Relaxed crystal structures

MoSe2 (R3m), relaxed in HSE06+D3:
{"group": "R3m", "cell": {"a": 3.237, "c": 18.669}, "sites": [["Mo", "3a", 0, 0, 0], ["Se", "3a", 0, 0, 0.2449], ["Se", "3a", 0, 0, 0.4219]]}

MoSeS (P-6m2), relaxed in HSE06+D3:
{"group": "P-6m2", "cell": {"a": 3.169, "c": 12.201}, "sites": [["Mo", "1a", 0, 0, 0], ["Mo", "1d", "1/3", "2/3", 0.5], ["Se", "2g", 0, 0, 0.3625], ["S", "2h", "1/3", "2/3", 0.1256]]}

MoSe2 (P-6m2), relaxed in HSE06+D3:
{"group": "P-6m2", "cell": {"a": 3.23, "c": 6.875}, "sites": [["Mo", "1a", 0, 0, 0], ["Se", "2h", "1/3", "2/3", 0.2411]]}

MoSeS (R3m), relaxed in HSE06+D3:
{"group": "R3m", "cell": {"a": 3.175, "c": 18.199}, "sites": [["Mo", "3a", 0, 0, 0], ["Se", "3a", 0, 0, 0.2407], ["S", "3a", 0, 0, 0.4166]]}

MoSeS (P-3m1), relaxed in HSE06+D3:
{"group": "P-3m1", "cell": {"a": 3.17, "c": 12.207}, "sites": [["Mo", "2d", "1/3", "2/3", 0.2593], ["Se", "2d", "2/3", "1/3", 0.121], ["S", "2d", "2/3", "1/3", 0.3837]]}

MoSeS (P63mc), relaxed in HSE06+D3:
{"group": "P6_3mc", "cell": {"a": 3.17, "c": 12.174}, "sites": [["Mo", "2b", "1/3", "2/3", 0.25], ["Se", "2b", "1/3", "2/3", 0.6112], ["S", "2b", "1/3", "2/3", 0.8747]]}

MoSeS (P63mc), relaxed in rev-vdW-DF2:
{"group": "P6_3mc", "cell": {"a": 3.235, "c": 12.662}, "sites": [["Mo", "2b", "1/3", "2/3", 0.25], ["Se", "2b", "1/3", "2/3", 0.6146], ["S", "2b", "1/3", "2/3", 0.8711]]}

MoSe2 (C2/m), relaxed in HSE06+D3:
{"group": "C2/m", "cell": {"a": 13.211, "b": 3.238, "c": 5.857, "beta": 113.49}, "sites": [["Mo", "4i", 0.7577, 0, 0.197], ["Se", "4i", 0.8624, 0, 0.6776], ["Se", "4i", 0.402, 0, 0.2141]]}

BeMoSe2S (P3m1), relaxed in HSE06+D3:
{"group": "P3m1", "cell": {"a": 3.299, "c": 9.186}, "sites": [["Mo", "1a", 0, 0, 0], ["Se", "1b", "1/3", "2/3", 0.1761], ["Se", "1b", "1/3", "2/3", 0.8214], ["Be", "1b", "1/3", "2/3", 0.443], ["S", "1a", 0, 0, 0.4961]]}
